Relaxed structures from a DFT study of a 4-layer stack of BN in Ab Ca Ac Cb stacking; sites lettered from the bottom, anions in capitals

They can include metastable forms, forms that only their symmetry keeps from distorting, and reference structures, such as a clean host or a free molecule. Many lattices were held, and may come from another functional.

A free-standing sheet (4 B and 4 N atoms), relaxed in r2SCAN+rVV10:
8
Lattice="2.1632 -1.2489 0 2.1632 1.2489 0 0 0 24" pbc="T T F"
N 0 0 7.088
B 1.442 0 7.089
B 0 0 10.364
N 2.884 0 10.363
N 0 0 13.637
B 2.884 0 13.636
B 1.442 0 16.911
N 2.884 0 16.912

A free-standing sheet (4 B and 4 N atoms), relaxed in rev-vdW-DF2:
8
Lattice="2.1726 -1.2544 0 2.1726 1.2544 0 0 0 24" pbc="T T F"
N 0 0 7.094
B 1.448 0 7.095
B 0 0 10.364
N 2.897 0 10.364
N 0 0 13.636
B 2.897 0 13.636
B 1.448 0 16.905
N 2.897 0 16.906

A free-standing sheet (4 B and 4 N atoms), relaxed in optB86b-vdW:
8
Lattice="2.1739 -1.2551 0 2.1739 1.2551 0 0 0 24" pbc="T T F"
N 0 0 7.114
B 1.449 0 7.115
B 0 0 10.37
N 2.899 0 10.37
N 0 0 13.63
B 2.899 0 13.63
B 1.449 0 16.885
N 2.899 0 16.886

A free-standing sheet (4 B and 4 N atoms), relaxed in LDA:
8
Lattice="2.156 -1.2447 0 2.156 1.2447 0 0 0 24" pbc="T T F"
N 0 0 7.152
B 1.437 0 7.153
B 0 0 10.376
N 2.875 0 10.376
N 0 0 13.624
B 2.875 0 13.624
B 1.437 0 16.847
N 2.875 0 16.848
